Relaxed structures from a DFT study of the aqueous cleavage of the Hf-N bond of Hf(OH)3-NHHf(OH)3 (a cluster model of the oxidised surface of a nitride of Hf) by HF; 3 further explicit waters

They can include metastable forms and fragments. Learned potentials proposed many of the starting structures.

The reactants' complex (1 F, 14 H, 2 Hf, 1 N and 9 O atoms, singlet), relaxed in B3LYP-D4 in a continuum of water:
27
pbc="F F F"
O 3.546 -1.329 1.207
Hf 1.898 -0.217 0.918
O 2.063 1.585 -0.008
O 1.561 0.415 2.737
N -0.127 -1.048 0.739
Hf -1.874 0.416 0.175
O -3.193 1.664 -0.728
O -1.248 1.555 1.697
O -1.921 -1.074 -1.568
F 0.215 -0.618 -2.836
O 2 -1.117 -1.152
O -3.255 -0.697 1.115
O -0.339 1.373 -1.247
H 4.085 -1.268 2.009
H 2.204 2.39 0.512
H 1.413 0.577 3.673
H -0.426 -1.408 1.652
H -2.956 2.33 -1.388
H -0.451 1.398 2.229
H -2.699 -1.002 -2.142
H -0.16 -1.854 0.108
H 1.297 -0.938 -1.87
H 2.864 -1.149 -1.59
H -3.834 -1.363 0.72
H -1.106 -1.002 -2.165
H 0.523 1.628 -0.82
H -0.079 0.747 -1.977

The products' complex (1 F, 14 H, 2 Hf, 1 N and 9 O atoms, singlet), relaxed in B3LYP-D4 in a continuum of water:
27
pbc="F F F"
O -0.996 -0.874 1.713
Hf -1.9 -0.858 -0.073
O -1.468 0.809 -1.16
O -0.475 -1.982 -1.016
N -3.524 0.56 0.946
Hf 2.719 0.74 -0.031
O 4.209 -0.146 1.026
O 1.258 0.785 1.344
O 1.08 1.197 -1.561
F 3.743 0.539 -1.78
O -3.467 -2.032 -0.443
O 2.034 -1.426 -0.526
O 3.197 2.694 0.236
H -1.386 -0.993 2.589
H -1.995 1.62 -1.179
H -0.584 -2.404 -1.88
H -4.01 0.088 1.715
H 4.135 -0.379 1.961
H 0.48 0.225 1.54
H 0.09 1.065 -1.403
H -3.11 1.408 1.344
H -4.417 -1.861 -0.394
H 2.348 -2.1 0.095
H 1.066 -1.645 -0.72
H 1.252 0.975 -2.488
H -4.252 0.871 0.295
H 3.974 3.122 -0.15

An intermediate (1 F, 14 H, 2 Hf, 1 N and 9 O atoms, singlet), relaxed in B3LYP-D4 in a continuum of water:
27
pbc="F F F"
O -2.218 0.219 0.961
Hf -1.636 -0.463 -0.914
O -0.083 -1.007 -2.205
O -1.473 -2.337 -0.084
N -0.333 1.37 -0.848
Hf 1.586 1.457 0.399
O 1.102 3.158 1.316
O 1.876 -0.601 -0.525
O 0.283 0.318 1.902
F 3.048 0.804 1.619
O -3.198 -0.2 -2.108
O 2.686 2.26 -1.058
O 0.812 -2.288 1.332
H -2.603 1.105 1.037
H -0.101 -1.908 -2.56
H -2.19 -2.629 0.498
H -0.056 1.603 -1.807
H 0.624 3.37 2.128
H 1.221 -0.798 -1.27
H 0.509 -0.644 1.926
H -0.902 2.162 -0.532
H 1.714 -1.325 0.127
H -4.134 -0.281 -1.879
H 3.181 1.867 -1.788
H -0.697 0.336 1.69
H -0.043 -2.443 0.84
H 1.027 -3.106 1.803
